Relaxed structures from a DFT study of F on S's site at the I2 stacking fault on (0001) in CdS (P63mc)

They can include metastable forms and reference structures, such as a clean host or a free molecule. Learned potentials proposed many of the starting structures, and made any amorphous part.

A guest at one site (Cd96FS95, charge +1), relaxed in r2SCAN:
192
Lattice="12.4917 -7.2121 0 0 14.4242 0 -2.082 -1.202 27.0713" pbc="T T T"
Cd 10.416 -3.611 0.006
Cd 0.004 -0.004 0.002
Cd 4.166 -0.001 0.006
Cd 8.332 -0.002 -0.002
Cd 2.085 3.603 0.005
Cd 6.247 3.604 0.006
Cd 10.417 3.606 0.002
Cd 0.005 7.208 -0.001
Cd 4.169 7.209 0
Cd 8.333 7.212 0.002
Cd 2.083 10.819 0.005
S 6.252 -3.613 2.549
S 8.337 -0.003 2.55
S 10.426 -3.616 2.561
S 0.014 -0.004 2.555
S 4.171 -0.004 2.558
S 2.092 3.596 2.558
S 6.251 3.601 2.559
S 10.426 3.605 2.554
S 0.011 7.199 2.553
S 4.174 7.2 2.553
S 8.344 7.21 2.555
S 2.088 10.816 2.557
Cd 10.427 -6.02 3.393
Cd 4.174 -2.409 3.38
Cd 8.338 -2.41 3.363
Cd 2.091 1.196 3.391
Cd 6.255 1.196 3.381
Cd 10.422 1.197 3.368
Cd 0.016 4.798 3.393
Cd 4.168 4.799 3.393
Cd 8.338 4.803 3.37
Cd 2.092 8.408 3.369
Cd 6.256 8.406 3.37
Cd 0.011 12.022 3.394
S 4.181 -2.411 5.939
S 8.343 -2.413 5.92
S 6.26 1.19 5.94
S 10.43 1.196 5.925
S 8.342 4.798 5.926
S 2.098 8.407 5.926
S 6.261 8.4 5.927
S 10.442 -6.029 5.955
S 2.101 1.191 5.954
S 0.032 4.79 5.954
S 4.163 4.789 5.953
S 0.016 12.03 5.954
Cd 6.266 -3.62 6.741
Cd 10.422 -3.613 6.737
Cd 8.35 -0.011 6.741
Cd 6.262 3.599 6.746
Cd 10.425 3.599 6.746
Cd 0.017 7.205 6.746
Cd 4.177 7.203 6.746
Cd 8.342 7.201 6.746
Cd 2.096 10.807 6.747
Cd 0.033 0 6.81
Cd 4.182 -0.011 6.766
Cd 2.099 3.578 6.809
S 6.277 -3.63 9.301
S 10.416 -3.609 9.299
S 4.206 -0.024 9.338
S 8.365 -0.015 9.3
S 6.264 3.599 9.306
S 10.428 3.603 9.306
S 0.022 7.201 9.306
S 4.175 7.198 9.306
S 8.349 7.199 9.306
S 2.097 10.806 9.306
S 0.056 0.014 9.394
S 2.098 3.551 9.393
Cd 10.417 -6.004 10.101
Cd 4.195 -2.447 10.11
Cd 8.337 -2.409 10.139
Cd 6.299 1.197 10.11
Cd 10.436 1.198 10.127
Cd -0.001 4.799 10.101
Cd 4.19 4.806 10.125
Cd 8.346 4.798 10.133
Cd 2.099 8.404 10.133
Cd 6.262 8.393 10.127
Cd 0.015 11.998 10.126
Cd 2.163 1.155 10.181
F 2.469 0.979 12.543
S 10.37 -6.038 12.671
S 4.196 -2.385 12.665
S 8.362 -2.424 12.694
S 6.246 1.165 12.665
S 10.418 1.256 12.683
S 4.11 4.733 12.683
S 8.311 4.81 12.687
S 0.005 4.856 12.671
S 2.072 8.427 12.687
S 6.203 8.38 12.683
S 0.038 12.104 12.683
Cd 8.258 -4.834 13.528
Cd 2.15 -1.175 13.479
Cd 6.289 -1.227 13.54
Cd 10.397 -1.129 13.528
Cd 4.174 2.332 13.479
Cd 8.307 2.41 13.529
Cd 6.202 5.968 13.526
Cd 4.149 9.631 13.529
Cd 0.014 9.675 13.526
Cd 2.101 6.039 13.552
Cd 10.394 5.979 13.552
Cd -0.446 2.662 13.701
S 2.077 -1.135 16.006
S 4.103 2.375 16.006
S 8.324 -4.811 16.072
S 6.246 -1.202 16.078
S 10.411 -1.198 16.072
S -0.007 2.408 16.116
S 8.298 2.401 16.07
S 2.069 6.035 16.083
S 6.21 6.005 16.068
S 10.382 6.009 16.083
S -0.013 9.649 16.068
S 4.152 9.643 16.07
Cd 6.244 -3.605 16.93
Cd -0.028 -0.027 16.928
Cd 4.171 -0.004 16.936
Cd 8.326 0.001 16.931
Cd 2.092 3.644 16.929
Cd 6.197 3.59 16.889
Cd 10.378 3.6 16.93
Cd -0.014 7.247 16.926
Cd 4.153 7.243 16.93
Cd 8.291 7.207 16.926
Cd 2.071 10.868 16.89
Cd 10.373 -3.585 16.97
S 6.223 3.603 19.434
S 2.073 10.839 19.434
S 6.239 -3.602 19.468
S 10.398 -3.599 19.492
S -0.007 0.003 19.46
S 4.157 0.004 19.465
S 8.321 0.004 19.468
S 2.076 3.61 19.461
S 10.395 3.609 19.466
S -0.008 7.223 19.464
S 4.154 7.223 19.467
S 8.314 7.213 19.464
Cd 8.31 -4.813 20.321
Cd 2.075 -1.197 20.317
Cd 6.242 -1.2 20.314
Cd 10.405 -1.185 20.323
Cd -0.004 2.406 20.312
Cd 4.156 2.407 20.318
Cd 8.306 2.412 20.303
Cd 2.073 6.018 20.309
Cd 6.231 6.004 20.301
Cd 10.398 6.014 20.307
Cd -0.002 9.632 20.3
Cd 4.146 9.631 20.304
S 8.321 2.408 22.847
S 6.242 6.007 22.845
S 10.408 6.013 22.849
S 0 9.62 22.844
S 4.158 9.62 22.848
S 8.324 -4.809 22.861
S 2.079 -1.2 22.855
S 6.243 -1.201 22.856
S 10.409 -1.198 22.862
S -0.001 2.404 22.852
S 4.161 2.406 22.856
S 2.078 6.011 22.851
Cd 6.24 -3.606 23.695
Cd 10.408 -3.606 23.693
Cd -0.004 0.001 23.695
Cd 4.162 0.001 23.696
Cd 8.324 0.006 23.693
Cd 2.078 3.609 23.695
Cd 6.243 3.608 23.699
Cd 10.407 3.606 23.684
Cd 0.001 7.219 23.694
Cd 4.162 7.214 23.686
Cd 8.323 7.208 23.692
Cd 2.078 10.82 23.696
S 6.252 -3.61 26.243
S 10.414 -3.61 26.241
S 0.003 -0.002 26.241
S 4.166 -0.001 26.242
S 8.333 0 26.241
S 2.084 3.603 26.241
S 6.248 3.603 26.245
S 10.414 3.605 26.233
S 0.005 7.213 26.242
S 4.168 7.209 26.235
S 8.333 7.209 26.239
S 2.084 10.817 26.242
Cd 4.166 9.612 27.068

A guest at one site (Cd96FS95, charge +1), relaxed in r2SCAN:
192
Lattice="12.4917 -7.2121 0 0 14.4242 0 -2.082 -1.202 27.0713" pbc="T T T"
Cd 4.159 -0.003 0.001
Cd 8.332 -0.004 -0.002
Cd 2.076 3.604 0.001
Cd 6.246 3.606 0.001
Cd 4.163 7.218 -0.002
S 6.245 -3.604 2.538
S 10.412 -3.605 2.539
S 0.001 0.001 2.541
S 4.163 0 2.549
S 8.328 0 2.546
S 2.081 3.605 2.55
S 10.41 3.606 2.544
S 0.001 7.21 2.538
S 4.164 7.213 2.546
S 8.328 7.213 2.544
S 2.084 10.819 2.539
S 6.245 3.606 2.551
Cd 10.41 -6.009 3.367
Cd 4.164 -2.405 3.374
Cd 8.328 -2.406 3.367
Cd 2.08 1.201 3.378
Cd 6.246 1.201 3.376
Cd 10.413 1.201 3.368
Cd -0.001 4.809 3.374
Cd 4.163 4.809 3.376
Cd 8.329 4.809 3.373
Cd 2.08 8.416 3.367
Cd 6.247 8.417 3.368
Cd 0.001 12.02 3.367
S 10.408 -6.009 5.92
S 4.164 -2.404 5.929
S 8.328 -2.407 5.92
S 2.081 1.201 5.933
S 6.247 1.201 5.932
S 10.413 1.203 5.921
S 0 4.808 5.929
S 4.164 4.81 5.932
S 8.328 4.808 5.928
S 2.08 8.416 5.92
S 6.248 8.416 5.921
S 0 12.018 5.92
Cd 6.248 -3.606 6.747
Cd 10.409 -3.607 6.747
Cd -0.006 -0.004 6.739
Cd 8.335 -0.004 6.737
Cd 6.247 3.607 6.749
Cd 10.412 3.605 6.746
Cd 0.001 7.214 6.747
Cd 4.164 7.22 6.737
Cd 8.328 7.214 6.746
Cd 2.08 10.818 6.747
Cd 4.164 -0.001 6.75
Cd 2.081 3.607 6.75
S 6.249 -3.604 9.304
S 10.41 -3.609 9.304
S -0.021 -0.012 9.299
S 4.164 0.005 9.315
S 8.35 -0.012 9.298
S 2.087 3.604 9.315
S 6.242 3.604 9.314
S 10.411 3.603 9.303
S 0.003 7.214 9.304
S 4.164 7.237 9.298
S 8.326 7.214 9.303
S 2.079 10.82 9.304
Cd 10.401 -6.007 10.133
Cd 4.164 -2.408 10.113
Cd 8.33 -2.412 10.133
Cd 2.052 1.185 10.087
Cd 6.277 1.185 10.086
Cd 10.418 1.205 10.133
Cd -0.003 4.81 10.113
Cd 4.164 4.843 10.086
Cd 8.332 4.811 10.112
Cd 2.076 8.42 10.133
Cd 6.253 8.42 10.133
Cd -0.002 12.011 10.133
S 10.412 -6.005 12.693
S 4.164 -2.418 12.674
S 8.323 -2.405 12.693
S 2.048 1.183 12.679
S 6.28 1.183 12.679
S 10.409 1.207 12.692
S -0.012 4.815 12.674
S 4.164 4.848 12.678
S 8.341 4.815 12.673
S 2.079 8.41 12.693
S 6.25 8.41 12.692
S 0.006 12.019 12.693
Cd 4.164 2.404 13.01
Cd 8.328 -4.808 13.533
Cd 2.095 -1.235 13.522
Cd 6.233 -1.235 13.522
Cd 10.399 -1.195 13.521
Cd -0.022 2.432 13.522
Cd 8.351 2.432 13.521
Cd 2.047 6.016 13.522
Cd 6.282 6.016 13.521
Cd 10.421 6.016 13.52
Cd 0 9.616 13.533
Cd 4.164 9.604 13.521
S 8.328 -4.808 16.084
S 10.434 -1.215 16.07
S 2.113 -1.123 16.07
S 6.216 -1.123 16.07
S 0.084 2.391 16.07
S 8.245 2.391 16.07
S 2.135 5.944 16.07
S 6.193 5.944 16.07
S 10.386 5.996 16.07
S 0 9.616 16.084
S 4.164 9.644 16.07
F 4.164 2.404 16.536
Cd 6.247 -3.56 16.906
Cd 10.449 -3.63 16.906
Cd -0.031 -0.018 16.92
Cd 8.359 -0.018 16.92
Cd 10.371 3.582 16.906
Cd 0.041 7.19 16.906
Cd 4.164 7.248 16.92
Cd 8.288 7.19 16.906
Cd 2.081 10.864 16.906
Cd 4.164 0.059 16.974
Cd 2.133 3.577 16.974
Cd 6.195 3.577 16.974
S 6.247 -3.593 19.447
S 10.421 -3.613 19.447
S 10.399 3.599 19.447
S 0.011 7.206 19.447
S 8.317 7.206 19.447
S 2.082 10.831 19.447
S -0.007 -0.004 19.457
S 4.164 0.029 19.482
S 8.335 -0.004 19.457
S 2.108 3.591 19.482
S 6.221 3.591 19.482
S 4.164 7.221 19.457
Cd 8.328 -4.808 20.285
Cd 2.073 -1.2 20.308
Cd 6.255 -1.2 20.308
Cd 10.421 -1.209 20.297
Cd -0.002 2.395 20.308
Cd 8.331 2.395 20.308
Cd 2.088 6.017 20.308
Cd 6.24 6.017 20.308
Cd 10.399 6.004 20.297
Cd 0 9.616 20.285
Cd 4.164 9.629 20.297
Cd 4.164 2.404 20.389
S 8.328 -4.808 22.828
S 2.083 -1.2 22.845
S 6.244 -1.2 22.845
S 10.411 -1.203 22.837
S 0.003 2.404 22.845
S 8.326 2.404 22.845
S 2.083 6.008 22.845
S 6.245 6.008 22.845
S 10.409 6.01 22.838
S 0 9.616 22.828
S 4.164 9.618 22.837
S 4.164 2.404 22.904
Cd 6.249 -3.608 23.68
Cd 10.407 -3.607 23.68
Cd -0.002 -0.001 23.686
Cd 4.164 -0.014 23.709
Cd 8.331 -0.002 23.685
Cd 2.07 3.613 23.709
Cd 6.258 3.613 23.707
Cd 10.414 3.606 23.68
Cd -0.001 7.216 23.68
Cd 4.164 7.216 23.685
Cd 8.329 7.216 23.68
Cd 2.08 10.816 23.68
S 6.247 -3.606 26.225
S 10.41 -3.607 26.224
S 0 0 26.23
S 4.163 -0.004 26.248
S 8.329 -0.001 26.228
S 2.078 3.607 26.248
S 6.248 3.608 26.246
S 10.411 3.606 26.225
S 0 7.213 26.225
S 4.164 7.213 26.228
S 8.328 7.213 26.225
S 2.081 10.819 26.224
Cd 4.163 -4.805 27.061
Cd 8.329 -4.808 27.062
Cd 8.333 2.402 27.067
Cd -2.08 6.008 27.061
Cd 6.247 6.016 27.067
Cd 10.409 6.01 27.063
Cd 0.001 9.617 27.062

A guest at one site (Cd96FS95, charge +1), relaxed in r2SCAN:
192
Lattice="12.4917 -7.2121 0 0 14.4242 0 -2.082 -1.202 27.0713" pbc="T T T"
Cd 10.4 -3.607 0
Cd 4.158 -0.001 0.006
Cd 8.326 0.001 0.001
Cd 12.482 0.003 0.002
Cd 2.073 3.603 0.001
Cd 6.241 3.606 0.009
Cd 10.407 3.604 0.003
Cd 4.16 7.217 0.001
Cd 8.324 7.214 0.008
Cd 2.076 10.824 0.001
S 6.245 -3.609 2.544
S 10.41 -3.61 2.548
S 0.003 -0.002 2.541
S 8.327 -0.001 2.547
S 2.083 3.602 2.548
S 10.412 3.605 2.549
S 0 7.21 2.549
S 4.166 7.208 2.548
S 2.083 10.817 2.549
S 4.165 -0.002 2.551
S 6.246 3.603 2.554
S 8.329 7.21 2.554
Cd 10.416 -6.015 3.381
Cd 4.166 -2.406 3.382
Cd 8.327 -2.406 3.376
Cd 2.082 1.199 3.384
Cd 6.246 1.199 3.387
Cd 10.41 1.2 3.38
Cd 0.002 4.804 3.379
Cd 4.163 4.805 3.384
Cd 8.328 4.804 3.383
Cd 2.085 8.412 3.379
Cd 6.245 8.412 3.383
Cd 0.002 12.022 3.382
S 10.425 -6.022 5.933
S 4.171 -2.404 5.934
S 8.333 -2.408 5.929
S 2.092 1.198 5.937
S 6.25 1.197 5.94
S 10.415 1.196 5.931
S 0.014 4.798 5.932
S 4.17 4.798 5.937
S 8.33 4.799 5.936
S 2.097 8.405 5.932
S 6.247 8.404 5.936
S 0.008 12.022 5.935
Cd 10.417 -3.613 6.743
Cd 0.009 7.206 6.743
Cd 8.336 7.207 6.749
Cd 2.089 10.811 6.749
Cd 6.252 -3.613 6.752
Cd 0.016 -0.001 6.777
Cd 4.169 -0.003 6.77
Cd 8.333 -0.006 6.76
Cd 2.093 3.597 6.774
Cd 6.249 3.6 6.771
Cd 10.418 3.602 6.752
Cd 4.171 7.196 6.775
S 6.256 -3.62 9.308
S 10.421 -3.617 9.299
S 0.037 0.005 9.338
S 4.175 -0.007 9.331
S 8.335 -0.006 9.319
S 2.1 3.594 9.336
S 6.255 3.597 9.331
S 10.426 3.601 9.308
S 0.014 7.205 9.299
S 4.176 7.175 9.337
S 8.344 7.205 9.306
S 2.095 10.805 9.306
Cd 10.425 -6.018 10.123
Cd 4.175 -2.42 10.125
Cd 8.341 -2.418 10.118
Cd 6.257 1.194 10.146
Cd 10.427 1.194 10.118
Cd 0.005 4.803 10.111
Cd 8.346 4.804 10.125
Cd 2.095 8.402 10.123
Cd 6.258 8.4 10.123
Cd 0.017 12.013 10.124
Cd 2.114 1.202 10.188
Cd 4.178 4.778 10.187
S 10.43 -6.02 12.684
S 4.174 -2.421 12.685
S 8.354 -2.43 12.678
S 6.285 1.177 12.72
S 10.443 1.189 12.678
S 0.003 4.804 12.673
S 8.346 4.804 12.685
S 2.099 8.398 12.684
S 6.256 8.397 12.684
S 0.018 12.016 12.685
S 2.137 1.213 12.774
S 4.18 4.752 12.774
Cd 8.341 -4.83 13.51
Cd 2.095 -1.226 13.513
Cd 6.272 -1.248 13.492
Cd 10.416 -1.208 13.516
Cd 0.008 2.41 13.485
Cd 8.379 2.401 13.491
Cd 2.078 5.996 13.485
Cd 6.271 6.007 13.513
Cd 10.429 6.003 13.513
Cd 0.024 9.611 13.51
Cd 4.178 9.599 13.513
Cd 4.242 2.357 13.569
F 4.546 2.181 15.935
S 6.273 -1.187 16.046
S 8.326 2.369 16.045
S 8.28 -4.845 16.065
S 10.443 -1.224 16.07
S 2.116 -1.12 16.07
S -0.041 2.378 16.054
S 6.189 5.936 16.069
S 10.395 6.015 16.067
S 2.082 6.054 16.054
S 4.15 9.622 16.067
S 0.006 9.671 16.065
Cd 6.224 -3.596 16.911
Cd 10.336 -3.634 16.908
Cd -0.018 -0.026 16.942
Cd 4.229 0.025 16.863
Cd 8.37 -0.027 16.914
Cd 6.254 3.534 16.862
Cd 10.387 3.615 16.911
Cd 4.175 7.236 16.943
Cd 8.285 7.167 16.911
Cd -0.015 7.286 16.908
Cd 2.097 10.874 16.911
Cd 1.632 3.863 17.094
S 4.156 0.049 19.39
S 8.32 0.002 19.45
S 6.197 3.585 19.389
S 6.229 -3.59 19.451
S 10.394 -3.604 19.451
S -0.016 0.004 19.472
S 2.062 3.615 19.511
S 10.385 3.608 19.451
S -0.012 7.22 19.451
S 4.15 7.219 19.473
S 8.305 7.207 19.452
S 2.072 10.836 19.452
Cd 8.305 -4.807 20.297
Cd 2.086 -1.184 20.284
Cd 6.226 -1.184 20.282
Cd 10.399 -1.199 20.306
Cd -0.047 2.394 20.343
Cd 4.165 2.401 20.342
Cd 8.299 2.407 20.283
Cd 6.229 5.993 20.285
Cd 10.387 6.008 20.307
Cd 2.065 6.051 20.344
Cd -0.015 9.631 20.297
Cd 4.152 9.632 20.307
S 8.312 -4.806 22.838
S 2.081 -1.192 22.825
S 6.227 -1.191 22.823
S 10.398 -1.198 22.845
S 8.306 2.411 22.823
S 6.234 6.002 22.826
S 10.397 6.013 22.845
S -0.012 9.624 22.838
S 4.153 9.621 22.845
S -0.017 2.407 22.869
S 4.148 2.411 22.859
S 2.069 6.019 22.869
Cd 6.234 -3.594 23.681
Cd 10.385 -3.6 23.698
Cd -0.006 -0.008 23.689
Cd 4.154 0 23.701
Cd 8.311 0.007 23.676
Cd 2.063 3.614 23.707
Cd 6.239 3.611 23.703
Cd 10.392 3.606 23.68
Cd -0.02 7.226 23.698
Cd 4.166 7.218 23.691
Cd 8.311 7.213 23.682
Cd 2.07 10.828 23.682
S 6.24 -3.602 26.225
S 10.401 -3.605 26.238
S -0.004 -0.003 26.23
S 4.158 0.001 26.238
S 8.321 0.002 26.221
S 2.076 3.607 26.244
S 6.24 3.607 26.24
S 10.401 3.605 26.224
S -0.007 7.216 26.238
S 4.162 7.213 26.233
S 8.32 7.212 26.226
S 2.075 10.821 26.226
Cd 4.158 -4.804 27.067
Cd 10.402 6.009 27.065

A guest at one site (Cd96FS95, charge +1), relaxed in r2SCAN:
192
Lattice="12.4917 -7.2121 0 0 14.4242 0 -2.082 -1.202 27.0713" pbc="T T T"
Cd 6.249 -3.6 0.001
Cd 10.415 -3.598 0.004
Cd 0.009 0.005 0.003
Cd 4.164 0.003 0.006
Cd 8.331 0 0.008
Cd 2.084 3.604 0.006
Cd 6.249 3.608 0.011
Cd 10.417 3.604 0.007
Cd 0.007 7.212 0.001
Cd 4.166 7.215 0.008
Cd 8.33 7.219 0.007
Cd 2.092 10.818 0.004
S 6.244 -3.607 2.55
S -0.002 7.21 2.55
S 10.407 -3.604 2.551
S 0.002 0.001 2.55
S 4.16 0 2.552
S 8.322 -0.001 2.553
S 2.08 3.603 2.552
S 6.241 3.603 2.556
S 10.407 3.603 2.555
S 4.16 7.207 2.553
S 8.324 7.211 2.555
S 2.083 10.814 2.551
Cd 10.409 -6.01 3.378
Cd 4.162 -2.404 3.385
Cd 8.324 -2.404 3.387
Cd 2.081 1.201 3.392
Cd 6.241 1.2 3.389
Cd 10.406 1.197 3.384
Cd -0.001 4.806 3.385
Cd 4.16 4.805 3.389
Cd 8.324 4.805 3.385
Cd 2.08 8.41 3.387
Cd 6.24 8.413 3.384
Cd 0 12.019 3.378
S 10.403 -6.015 5.931
S 4.155 -2.403 5.937
S 8.318 -2.402 5.939
S 2.076 1.198 5.944
S 6.234 1.199 5.942
S 10.394 1.19 5.937
S -0.004 4.8 5.937
S 4.155 4.799 5.942
S 8.311 4.798 5.938
S 2.078 8.404 5.939
S 6.228 8.406 5.937
S -0.007 12.017 5.931
Cd 10.401 3.599 6.746
Cd 8.318 7.208 6.746
Cd 6.236 -3.612 6.754
Cd 10.4 -3.61 6.754
Cd -0.008 -0.005 6.762
Cd 4.156 -0.003 6.775
Cd 8.31 -0.001 6.78
Cd 2.076 3.6 6.775
Cd 6.232 3.598 6.779
Cd -0.01 7.207 6.754
Cd 4.154 7.196 6.78
Cd 2.074 10.812 6.754
S 6.231 -3.619 9.31
S 10.392 -3.61 9.311
S -0.01 -0.006 9.321
S 4.15 -0.006 9.336
S 8.289 0.005 9.341
S 2.07 3.597 9.336
S 6.225 3.594 9.341
S 10.396 3.595 9.302
S -0.018 7.205 9.31
S 4.149 7.175 9.341
S 8.312 7.205 9.302
S 2.069 10.805 9.311
Cd 10.391 -6.017 10.12
Cd 4.15 -2.42 10.129
Cd 8.309 -2.41 10.127
Cd 2.068 1.194 10.148
Cd 10.392 1.194 10.126
Cd -0.02 4.804 10.129
Cd 8.321 4.804 10.114
Cd 2.068 8.401 10.127
Cd 6.231 8.403 10.126
Cd -0.015 12.007 10.12
Cd 6.212 1.202 10.192
Cd 4.148 4.778 10.192
S 10.374 -6.023 12.681
S 4.151 -2.42 12.69
S 8.308 -2.407 12.688
S 2.04 1.178 12.723
S 10.387 1.193 12.687
S -0.02 4.805 12.69
S 8.322 4.805 12.676
S 2.069 8.399 12.688
S 6.227 8.399 12.687
S -0.029 11.996 12.681
S 6.188 1.214 12.778
S 4.146 4.752 12.778
Cd 8.302 -4.812 13.513
Cd 2.053 -1.247 13.495
Cd 6.231 -1.225 13.516
Cd 10.388 -1.208 13.517
Cd -0.053 2.402 13.495
Cd 8.317 2.412 13.488
Cd 2.054 6.009 13.516
Cd 6.247 5.997 13.488
Cd 10.401 6.005 13.519
Cd -0.016 9.595 13.513
Cd 4.148 9.6 13.517
Cd 4.082 2.357 13.572
F 3.777 2.181 15.936
S 2.052 -1.186 16.049
S -0.002 2.37 16.049
S 8.32 -4.751 16.068
S 10.422 -1.195 16.071
S 6.21 -1.119 16.073
S 8.367 2.38 16.057
S 2.136 5.938 16.073
S 10.374 5.989 16.074
S 6.244 6.056 16.057
S 0.045 9.581 16.068
S 4.176 9.624 16.071
Cd 10.429 -3.595 16.914
Cd 6.228 -3.549 16.915
Cd -0.045 -0.026 16.917
Cd 4.096 0.026 16.865
Cd 8.343 -0.023 16.946
Cd 2.07 3.535 16.865
Cd 10.482 3.58 16.912
Cd 0.041 7.169 16.915
Cd 4.151 7.237 16.946
Cd 8.341 7.288 16.912
Cd 2.102 10.83 16.914
Cd 6.696 3.866 17.099
S 4.171 0.051 19.392
S 2.129 3.587 19.392
S 6.254 -3.586 19.456
S 10.432 -3.602 19.454
S 0.006 0.004 19.453
S 8.342 0.007 19.476
S 6.266 3.618 19.516
S 10.423 3.61 19.455
S 0.021 7.21 19.456
S 4.176 7.221 19.476
S 8.337 7.222 19.455
S 2.097 10.836 19.454
Cd 8.341 -4.791 20.301
Cd 2.1 -1.181 20.285
Cd 6.239 -1.181 20.288
Cd 10.43 -1.202 20.31
Cd 0.027 2.41 20.285
Cd 4.162 2.403 20.344
Cd 8.373 2.395 20.348
Cd 2.096 5.995 20.288
Cd 10.419 6.015 20.31
Cd 6.261 6.054 20.348
Cd 0.021 9.619 20.301
Cd 4.174 9.634 20.31
S 8.339 -4.798 22.842
S 2.1 -1.189 22.826
S 6.246 -1.19 22.83
S 10.42 -1.197 22.848
S 0.02 2.413 22.826
S 2.092 6.004 22.83
S 10.419 6.016 22.849
S 0.014 9.621 22.842
S 4.173 9.623 22.848
S 4.179 2.413 22.862
S 8.343 2.409 22.874
S 6.257 6.021 22.874
Cd 6.256 -3.595 23.685
Cd 10.427 -3.604 23.684
Cd 0.015 0.009 23.677
Cd 4.172 0.002 23.704
Cd 8.333 -0.006 23.695
Cd 2.087 3.613 23.704
Cd 6.263 3.616 23.712
Cd 10.433 3.614 23.703
Cd 0.015 7.215 23.685
Cd 4.161 7.22 23.695
Cd 8.346 7.228 23.703
Cd 2.092 10.832 23.684
S 6.25 -3.602 26.229
S 10.417 -3.606 26.228
S 0.006 0.004 26.222
S 4.167 0.002 26.241
S 8.331 -0.002 26.237
S 2.085 3.607 26.241
S 6.25 3.609 26.249
S 10.417 3.608 26.243
S 0.006 7.214 26.229
S 4.164 7.215 26.237
S 8.333 7.217 26.243
S 2.086 10.824 26.228
